Relaxed structures: R-3m Y2C(10-14) on Pm-3n V3Ge(100)

4 cells of Y2C(10-14) on 5 of V3Ge(100), with [4-40-1] along [012]; the film is strained by +3.6% and +1.2% in the plane and −1.6% along its normal. The learned potential PET-MAD placed the film on the substrate, for up to three pairs of terminations. DFT then relaxed up to 6 Å on each side of the interface, with the rest of the substrate held and the rest of the film rigid, and the same atoms of each slab alone.

The interface (20 C, 25 Ge, 75 V and 40 Y atoms), relaxed in r2SCAN+rVV10:
160
Lattice="4.7298 9.4596 0 -9.4596 4.7298 0 0 0 35.84" pbc="T T F"
Ge -2.37 2.366 6.679
V -8.427 4.729 6.748
V -5.766 4.729 6.747
V -3.697 4.729 6.748
V -1.036 4.729 6.747
V 1.033 4.729 6.748
Ge -7.1 7.096 6.679
Ge -2.37 7.096 6.679
Ge 2.359 7.096 6.679
V -5.766 9.459 6.747
V -3.697 9.459 6.748
V -1.036 9.459 6.747
V 1.033 9.459 6.748
V 3.694 9.459 6.747
Ge -2.37 11.826 6.679
V -4.733 2.366 7.717
V -0.003 2.366 7.717
V -4.733 7.096 7.717
V -0.003 7.096 7.717
V -4.733 11.826 7.717
V -7.097 3.553 9.011
V -2.367 3.553 9.011
V -7.099 5.908 9.011
V -2.369 5.908 9.011
V 2.361 5.908 9.011
V -7.097 8.282 9.011
V -2.367 8.282 9.011
V 2.363 8.282 9.011
V -2.369 10.638 9.011
V 2.361 10.638 9.011
Ge -4.732 4.73 9.079
Ge -0.003 4.73 9.079
Ge -4.732 9.459 9.079
Ge -0.003 9.459 9.079
Ge 4.727 9.459 9.079
V -4.729 2.365 10.165
V 0 2.365 10.165
V -4.729 7.095 10.165
V 0 7.095 10.165
V -4.729 11.825 10.165
Ge -2.365 2.365 11.363
V -8.277 4.73 11.363
V -5.912 4.73 11.363
V -3.547 4.73 11.363
V -1.182 4.73 11.363
V 1.182 4.73 11.363
Ge -7.095 7.095 11.363
Ge -2.365 7.095 11.363
Ge 2.365 7.095 11.363
V -5.912 9.46 11.363
V -3.547 9.46 11.363
V -1.182 9.46 11.363
V 1.182 9.46 11.363
V 3.547 9.46 11.363
Ge -2.365 11.825 11.363
V 0.005 2.361 12.54
V 0.006 7.11 12.539
V -0.016 11.8 12.531
V -4.721 7.096 12.553
V -4.717 11.832 12.62
V -2.365 3.535 13.71
Ge -4.764 4.723 13.661
Ge -0.023 4.73 13.66
V -2.402 5.924 13.701
V -7.116 5.954 13.731
V -2.351 8.248 13.716
V -7.114 8.298 13.748
Ge 0.02 9.443 13.719
Ge -4.745 9.492 13.68
V -2.38 10.622 13.74
V 2.383 10.622 13.71
V -2.412 13.016 13.668
Ge -4.72 14.174 13.726
V 2.367 5.934 13.763
V 2.389 8.234 13.79
V -4.625 2.339 14.846
V -0.028 2.334 14.902
V -4.784 7.088 14.968
V -0.039 7.091 14.982
V -4.717 11.889 15.235
V -3.6 4.632 15.91
V 1.13 4.723 15.947
Ge -2.155 12.047 15.927
V -1.173 4.729 15.959
V -5.937 4.842 16.015
V -3.777 9.077 15.993
V -1.28 9.348 16.023
V 3.583 9.436 16.029
Ge -2.313 2.346 16.061
Ge -7.187 7.12 16.09
V 1.144 9.493 16.115
V -8.404 4.745 16.183
Ge -2.441 6.931 16.175
Ge 2.333 7.046 16.203
V -6.1 9.322 16.991
V -4.875 6.421 17.242
V -0.104 7.448 17.178
V 0.181 11.685 17.218
V -0.155 2.952 17.285
V -3.207 10.544 17.388
Y -5.329 11.724 18.776
Y -2.791 4.451 18.857
Y 0.829 5.481 18.933
Y -1.896 1.195 19.037
Y -6.458 3.449 18.953
C -6.291 9.385 18.959
C -4.151 2.342 19.121
C -0.498 3.379 19.102
Y -7.464 7.073 19.079
Y -4.002 8.367 19.158
Y -0.667 9.622 19.197
C -2.984 10.695 19.262
Y -0.461 3.324 21.497
Y -6.357 9.288 21.465
C -1.737 1.145 21.579
Y -4.02 2.216 21.565
C -7.597 7.075 21.585
C -4.054 8.276 21.637
C -0.548 9.482 21.642
Y -2.888 10.512 21.645
Y -8.879 4.883 21.676
Y -5.29 6.072 21.662
Y -1.751 7.265 21.686
Y 1.753 8.435 21.677
Y -1.69 1.092 24.049
Y -7.602 7.004 24.049
Y -4.055 8.187 24.049
Y -0.507 9.369 24.049
C -8.833 4.816 24.129
C -5.286 5.998 24.129
C -1.738 7.181 24.129
C 1.809 8.363 24.129
Y -6.52 3.802 24.202
Y -2.972 4.984 24.202
Y 0.575 6.167 24.202
Y -5.337 12.079 24.202
Y -4.191 2.724 26.638
Y -0.644 3.906 26.638
Y -8.812 4.748 26.599
Y -5.265 5.93 26.599
Y -1.718 7.112 26.599
Y 1.83 8.295 26.599
Y -6.556 9.818 26.638
Y -3.009 11.001 26.638
C -6.501 3.726 26.657
C -2.954 4.909 26.657
C 0.593 6.091 26.657
C -5.319 12.003 26.657
C -4.111 2.555 29.014
C -0.564 3.738 29.014
C -6.476 9.65 29.014
C -2.929 10.832 29.014
Y -6.472 3.576 29.052
Y -2.925 4.759 29.052
Y 0.623 5.941 29.052
Y -5.289 11.854 29.052
Y -1.831 1.701 29.201
Y -7.743 7.613 29.201
Y -4.195 8.796 29.201
Y -0.648 9.978 29.201

The strained slab of R-3m Y2C(10-14) alone (20 C and 40 Y atoms), relaxed in r2SCAN+rVV10:
60
Lattice="4.7298 9.4596 0 -9.4596 4.7298 0 0 0 24" pbc="T T F"
Y -6.371 3.357 6.936
Y -2.822 4.54 6.937
Y 0.727 5.723 6.939
Y -5.192 11.628 6.939
Y -1.804 1.437 7.07
C -4.11 2.468 7.12
C -0.562 3.653 7.121
Y -7.714 7.355 7.07
Y -4.174 8.529 7.071
C -6.475 9.56 7.122
Y -0.622 9.712 7.07
C -2.929 10.744 7.121
C -1.741 1.263 9.458
Y -4.054 2.291 9.484
Y -0.507 3.474 9.485
Y -8.882 4.954 9.525
Y -5.336 6.135 9.526
C -7.654 7.177 9.459
Y -1.788 7.318 9.525
C -4.108 8.357 9.459
Y 1.759 8.5 9.526
Y -6.42 9.386 9.49
C -0.559 9.54 9.458
Y -2.872 10.568 9.484
Y -1.707 1.147 11.916
Y -7.619 7.059 11.916
Y -4.072 8.242 11.916
Y -0.524 9.424 11.916
C -8.85 4.871 11.997
C -5.302 6.054 11.997
C -1.755 7.236 11.997
C 1.792 8.418 11.997
Y -6.536 3.857 12.07
Y -2.989 5.04 12.07
Y 0.558 6.222 12.07
Y -5.354 12.134 12.07
Y -4.208 2.779 14.506
C -6.518 3.781 14.525
Y -0.661 3.961 14.506
Y -8.829 4.803 14.467
C -2.971 4.964 14.525
Y -5.282 5.985 14.467
C 0.577 6.146 14.525
Y -1.734 7.168 14.467
Y 1.813 8.35 14.467
Y -6.573 9.874 14.506
Y -3.026 11.056 14.506
C -5.336 12.059 14.525
C -4.128 2.611 16.881
Y -6.489 3.632 16.92
C -0.581 3.793 16.881
Y -2.941 4.814 16.92
Y 0.606 5.997 16.92
C -6.493 9.705 16.881
C -2.946 10.888 16.881
Y -5.306 11.909 16.92
Y -1.847 1.756 17.069
Y -7.76 7.668 17.069
Y -4.212 8.851 17.069
Y -0.665 10.033 17.069

The interface (20 C, 25 Ge, 75 V and 40 Y atoms), relaxed in r2SCAN+rVV10:
160
Lattice="4.7298 9.4596 0 -9.4596 4.7298 0 0 0 36" pbc="T T F"
V -0.006 2.364 6.531
V -4.736 7.093 6.531
V -0.006 7.093 6.531
V -4.736 11.823 6.531
V -0.006 11.823 6.531
Ge -4.733 4.729 7.473
Ge -0.003 4.729 7.473
Ge -4.733 9.459 7.473
Ge -0.003 9.459 7.473
Ge 4.727 9.459 7.473
V -2.367 1.23 7.69
V -2.367 3.496 7.678
V -7.097 5.96 7.69
V -2.367 5.96 7.69
V 2.363 5.96 7.69
V -7.096 8.226 7.678
V -2.367 8.226 7.678
V 2.363 8.226 7.678
V -2.367 10.689 7.69
V -2.367 12.956 7.678
V -4.728 2.365 8.656
V 0.002 2.365 8.656
V -4.728 7.095 8.656
V 0.002 7.095 8.656
V -4.728 11.825 8.656
V -8.271 4.731 9.934
V -5.914 4.732 9.934
V -3.541 4.731 9.934
V -1.185 4.732 9.934
V 1.189 4.731 9.934
V -5.914 9.462 9.934
V -3.541 9.461 9.934
V -1.185 9.462 9.934
V 1.189 9.461 9.934
V 3.545 9.462 9.934
Ge -2.363 2.367 10.009
Ge -7.092 7.097 10.009
Ge -2.363 7.097 10.009
Ge 2.367 7.097 10.009
Ge -2.363 11.827 10.009
V -4.727 2.365 11.133
V 0.003 2.365 11.133
V -4.727 7.095 11.133
V 0.003 7.095 11.133
V -4.727 11.825 11.133
V -7.072 3.541 12.318
V -2.351 3.546 12.317
Ge -9.452 4.726 12.293
Ge -4.731 4.732 12.294
Ge 0.004 4.727 12.269
V -7.11 5.912 12.317
V -2.381 5.914 12.294
V 2.368 5.892 12.297
V -7.077 8.259 12.337
V -2.355 8.293 12.302
V 2.386 8.273 12.297
Ge -4.726 9.458 12.332
Ge 0.004 9.462 12.262
V 2.362 10.639 12.316
V -2.373 10.655 12.33
V -4.711 2.365 13.505
V -0.006 2.362 13.512
V -4.752 7.099 13.517
V 0.006 7.096 13.482
V -4.699 11.815 13.522
V -3.558 4.729 14.648
V -1.213 4.716 14.576
V 1.179 4.733 14.605
Ge -2.368 7.058 14.584
Ge 2.379 7.111 14.576
V -1.167 9.441 14.593
V 3.565 9.444 14.648
V 1.222 9.454 14.566
Ge -2.357 2.35 14.678
V -8.279 4.696 14.655
V -5.907 4.739 14.658
Ge -7.122 7.091 14.702
V -5.897 9.439 14.733
V -3.551 9.455 14.738
Ge -2.33 11.81 14.701
V -0.074 2.292 15.994
V -4.649 2.431 15.978
V 0.016 7.101 15.974
V -4.743 7.151 16.017
V -4.715 11.701 16.019
V 2.338 5.817 16.721
V -2.378 8.386 16.709
Ge -0.094 4.756 16.798
Ge 0.124 9.452 16.773
V -7.025 3.565 16.944
V -7.164 5.839 16.92
V -2.42 5.985 16.942
V 2.438 8.152 16.93
Ge -4.742 14.045 16.926
V -2.428 3.532 17.008
Ge -4.729 4.845 16.957
V -2.324 1.268 17.173
V -7.492 8.121 17.371
Ge -4.791 9.386 17.411
V -2.003 10.715 17.369
C -2.357 2.219 19.04
Y -4.742 3.111 19.186
C 1.473 3.304 19.316
C -1.493 10.603 19.344
Y -3.9 11.641 19.255
Y 0.053 1.261 19.368
Y -0.957 4.388 19.425
Y -5.667 7.043 19.415
Y 2.449 5.566 19.515
Y -2.519 8.382 19.506
Y 0.915 9.384 19.478
C -4.774 9.37 19.61
Y -2.343 2.116 21.715
Y 1.3 3.261 21.798
Y -1.225 10.445 21.815
C -0.041 1.113 21.859
C -5.876 6.943 21.918
C -2.383 8.216 21.931
Y -4.686 9.213 21.929
C 1.149 9.435 21.884
Y -7.162 4.81 21.983
Y -3.604 5.967 22.027
Y -0.104 7.193 22.022
Y 3.45 8.405 21.991
Y -0.003 1.03 24.353
C -7.146 4.754 24.433
C -3.598 5.937 24.433
Y -5.915 6.942 24.353
C -0.051 7.119 24.433
Y -2.368 8.125 24.353
C 3.496 8.302 24.433
Y 1.18 9.307 24.353
Y -4.832 3.74 24.506
Y -1.285 4.923 24.506
Y 2.262 6.105 24.506
Y -3.65 12.018 24.506
Y -2.504 2.662 26.942
Y 1.043 3.845 26.942
Y -7.125 4.686 26.904
Y -3.578 5.869 26.904
Y -0.03 7.051 26.904
Y 3.517 8.233 26.904
Y -4.869 9.757 26.942
Y -1.322 10.939 26.942
C -4.814 3.664 26.961
C -1.267 4.847 26.961
C 2.281 6.029 26.961
C -3.632 11.942 26.961
C -2.424 2.494 29.318
C 1.123 3.676 29.318
C -4.789 9.588 29.318
C -1.242 10.771 29.318
Y -4.785 3.515 29.356
Y -1.237 4.697 29.356
Y 2.31 5.88 29.356
Y -3.602 11.792 29.356
Y -0.144 1.639 29.506
Y -6.056 7.552 29.506
Y -2.508 8.734 29.506
Y 1.039 9.916 29.506
